Relaxed surfaces of NiZnPd2 (I4/mmm)

Miller indices refer to the conventional cell with roughly a = 4.2 Å, c = 11.9 Å. A slab's termination, or an adsorbate's site, needn't be the most stable one. Unless it was free, the lattice is the bulk crystal's, which may come from another functional.

A (100) slab (20 Ni, 40 Pd and 20 Zn atoms), relaxed in r2SCAN:
80
Lattice="8.4376 0 0 0 12.0389 0 0 0 22.717" pbc="T T F"
Ni 4.156 1.464 7.14
Ni 8.375 1.464 7.14
Zn 4.156 4.469 7.119
Zn 8.374 4.469 7.119
Zn 4.156 7.57 7.119
Zn 8.374 7.57 7.119
Ni 4.156 10.575 7.14
Ni 8.375 10.575 7.14
Pd 2.052 0 7.231
Pd 6.271 0 7.231
Pd 2.051 2.978 7.194
Pd 6.27 2.978 7.194
Pd 2.039 6.019 7.15
Pd 6.257 6.019 7.15
Pd 2.051 9.061 7.194
Pd 6.27 9.061 7.194
Pd 4.151 0 9.246
Pd 8.37 0 9.246
Pd 4.155 3.002 9.244
Pd 8.374 3.002 9.244
Ni 2.044 4.543 9.209
Ni 6.263 4.543 9.209
Pd 4.143 6.019 9.239
Pd 8.361 6.019 9.239
Ni 2.044 7.496 9.209
Ni 6.263 7.496 9.209
Pd 4.155 9.037 9.244
Pd 8.374 9.037 9.244
Zn 2.043 1.527 9.291
Zn 6.262 1.527 9.291
Zn 2.043 10.512 9.291
Zn 6.262 10.512 9.291
Pd 2.006 0 11.359
Pd 6.224 0 11.359
Ni 4.115 1.482 11.359
Ni 8.334 1.482 11.359
Pd 2.006 3.048 11.359
Pd 6.224 3.048 11.359
Zn 4.115 4.502 11.359
Zn 8.334 4.502 11.359
Pd 2.006 6.019 11.359
Pd 6.224 6.019 11.359
Zn 4.115 7.537 11.359
Zn 8.334 7.537 11.359
Pd 2.006 8.991 11.359
Pd 6.224 8.991 11.359
Ni 4.115 10.557 11.359
Ni 8.334 10.557 11.359
Zn 1.968 1.527 13.426
Zn 6.186 1.527 13.426
Zn 1.968 10.512 13.426
Zn 6.186 10.512 13.426
Pd 4.079 0 13.471
Pd 8.298 0 13.471
Pd 4.074 3.002 13.473
Pd 8.293 3.002 13.473
Ni 1.967 4.543 13.508
Ni 6.185 4.543 13.508
Pd 4.087 6.019 13.478
Pd 8.306 6.019 13.478
Ni 1.967 7.496 13.508
Ni 6.185 7.496 13.508
Pd 4.074 9.037 13.473
Pd 8.293 9.037 13.473
Pd 1.959 0 15.486
Pd 6.178 0 15.486
Pd 1.96 2.978 15.523
Pd 6.179 2.978 15.523
Pd 1.96 9.061 15.523
Pd 6.179 9.061 15.523
Ni 4.074 1.464 15.577
Ni 8.293 1.464 15.577
Zn 4.074 4.469 15.598
Zn 8.293 4.469 15.598
Pd 1.972 6.019 15.567
Pd 6.191 6.019 15.567
Zn 4.074 7.57 15.598
Zn 8.293 7.57 15.598
Ni 4.074 10.575 15.577
Ni 8.293 10.575 15.577

A (114) slab (12 Ni, 24 Pd and 12 Zn atoms, net moment 0.1 μB), relaxed in r2SCAN:
48
Lattice="6.0029 0 0 -3.0015 8.4494 0 0 0 24.8784" pbc="T T F"
Zn 0 3.234 7.096
Zn 3.001 7.48 7.106
Pd 1.502 1.149 7.221
Pd 4.501 1.149 7.221
Ni 3.001 3.298 7.202
Pd -1.489 5.369 7.2
Pd 1.489 5.369 7.2
Ni 0 7.489 7.167
Ni 3.001 5.361 9.219
Pd -1.499 7.489 9.25
Pd 1.499 7.489 9.25
Zn 3.001 1.143 9.285
Ni 0 1.167 9.273
Pd 1.488 3.263 9.272
Pd 4.515 3.263 9.272
Zn 0 5.39 9.291
Zn 3.001 7.504 11.344
Pd 1.489 1.18 11.391
Pd 4.514 1.18 11.391
Ni 0 3.285 11.372
Zn 3.001 3.297 11.395
Pd -1.514 5.405 11.376
Pd 1.514 5.405 11.376
Ni 0 7.532 11.394
Zn 0 1.199 13.534
Ni 3.001 1.172 13.484
Pd 1.488 3.299 13.502
Pd 4.515 3.299 13.502
Zn 0 5.406 13.483
Ni 3.001 5.419 13.506
Pd -1.512 7.524 13.488
Pd 1.512 7.524 13.488
Pd 1.503 1.215 15.629
Pd 4.5 1.215 15.629
Zn 3.001 3.314 15.587
Pd -1.514 5.44 15.606
Pd 1.514 5.44 15.606
Ni 3.001 7.537 15.605
Zn 0 7.561 15.593
Ni 0 3.343 15.659
Ni 3.001 1.215 17.711
Pd 1.512 3.335 17.678
Pd 4.491 3.335 17.678
Ni 0 5.406 17.676
Pd -1.5 7.555 17.657
Pd 1.5 7.555 17.657
Zn 0 1.224 17.773
Zn 3.001 5.47 17.782

A (101) slab (12 Ni, 24 Pd and 12 Zn atoms, net moment 0.8 μB), relaxed in r2SCAN:
48
Lattice="6.7263 0 0 2.6787 8.0012 0 0 0 26.2235" pbc="T T F"
Pd 6.128 0.084 7.371
Zn 1.369 1.704 7.744
Zn 2.607 5.605 7.708
Pd 4.677 7.179 8.172
Pd 3.423 3.226 8.26
Ni 3.954 0.77 8.564
Ni 5.462 4.761 8.632
Pd 5.994 2.317 9.105
Pd 7.369 6.388 9.166
Ni 7.937 3.912 9.31
Ni 2.723 7.898 9.683
Pd 3.334 5.415 10.136
Pd 2.043 1.502 10.186
Zn 5.321 7.013 10.611
Zn 4.064 3.023 10.694
Pd 4.693 0.551 11.078
Pd 6.104 4.576 11.09
Zn 6.708 2.101 11.586
Zn 8.116 6.143 11.674
Pd 1.98 3.685 12.052
Pd 3.385 7.685 12.158
Ni 4.061 5.208 12.616
Ni 2.755 1.242 12.653
Pd 4.738 2.797 13.142
Pd 6.036 6.779 13.081
Ni 5.34 0.332 13.57
Ni 6.713 4.367 13.608
Pd 0.662 1.891 14.066
Pd 2.068 5.89 14.171
Zn 2.658 3.433 14.55
Zn 4.066 7.475 14.637
Pd 3.402 1.023 15.145
Pd 4.67 5 15.134
Zn 6.71 6.553 15.529
Zn 5.453 2.563 15.613
Pd 6.052 0.072 16.037
Pd 7.44 4.16 16.088
Ni 1.324 1.678 16.541
Ni 2.837 5.663 16.913
Pd 3.405 3.187 17.058
Pd 4.78 7.259 17.119
Ni 5.312 4.814 17.591
Ni 4.141 0.805 17.66
Pd 7.351 6.349 17.963
Pd 6.097 2.396 18.052
Zn 1.44 3.971 18.515
Zn 2.678 7.872 18.479
Pd 1.967 1.491 18.852

A (103) slab (16 Ni, 32 Pd and 16 Zn atoms, net moment 0.2 μB), relaxed in r2SCAN:
64
Lattice="8.4376 0 0 2.0315 8.7335 0 0 0 25.9102" pbc="T T F"
Pd 2.087 7.121 7.364
Ni 2.108 4.571 7.682
Ni 6.303 4.69 7.716
Pd 2.127 1.998 8.001
Pd 6.348 2.051 7.98
Zn 4.266 8.164 8.205
Zn 8.326 8.188 8.179
Pd 8.453 5.646 8.615
Pd 4.176 5.646 8.684
Zn 4.233 3.127 8.782
Zn 8.454 3.115 8.826
Pd 8.465 0.528 9.24
Pd 4.263 0.566 9.314
Ni 6.322 6.741 9.368
Ni 2.082 6.675 9.739
Pd 2.131 4.088 10.12
Pd 6.328 4.157 10.103
Ni 2.119 1.538 10.431
Ni 6.381 1.586 10.411
Pd 8.379 7.753 10.743
Pd 4.24 7.712 10.762
Zn 8.467 5.201 11.131
Zn 4.201 5.169 11.239
Pd 4.251 2.608 11.481
Pd 8.466 2.62 11.513
Zn 0.061 0.031 11.777
Zn 4.269 0.062 11.858
Pd 6.336 6.243 12.126
Pd 2.105 6.229 12.264
Ni 2.157 3.629 12.621
Ni 6.339 3.655 12.599
Pd 6.403 1.1 12.943
Pd 2.139 1.085 12.967
Ni 4.234 7.264 13.311
Ni 8.416 7.289 13.289
Pd 8.468 4.69 13.646
Pd 4.237 4.675 13.784
Zn 4.272 2.123 14.052
Zn 8.481 2.154 14.133
Pd 2.107 8.299 14.397
Pd 6.322 8.31 14.429
Zn 6.372 5.749 14.671
Zn 2.106 5.717 14.779
Pd 6.333 3.207 15.148
Pd 2.194 3.166 15.167
Ni 2.161 0.598 15.499
Ni 6.423 0.647 15.48
Pd 4.245 6.761 15.807
Pd 8.442 6.83 15.791
Ni 8.491 4.244 16.171
Ni 4.251 4.177 16.542
Pd 4.278 1.619 16.596
Pd 8.514 1.657 16.671
Zn 2.119 7.803 17.085
Zn 6.34 7.791 17.128
Pd 6.397 5.273 17.226
Pd 2.12 5.272 17.295
Zn 2.247 2.73 17.731
Zn 6.307 2.754 17.705
Pd 2.194 0.134 17.93
Pd 6.415 0.187 17.909
Ni 4.27 6.228 18.194
Ni 8.465 6.347 18.229
Pd 8.486 3.797 18.546
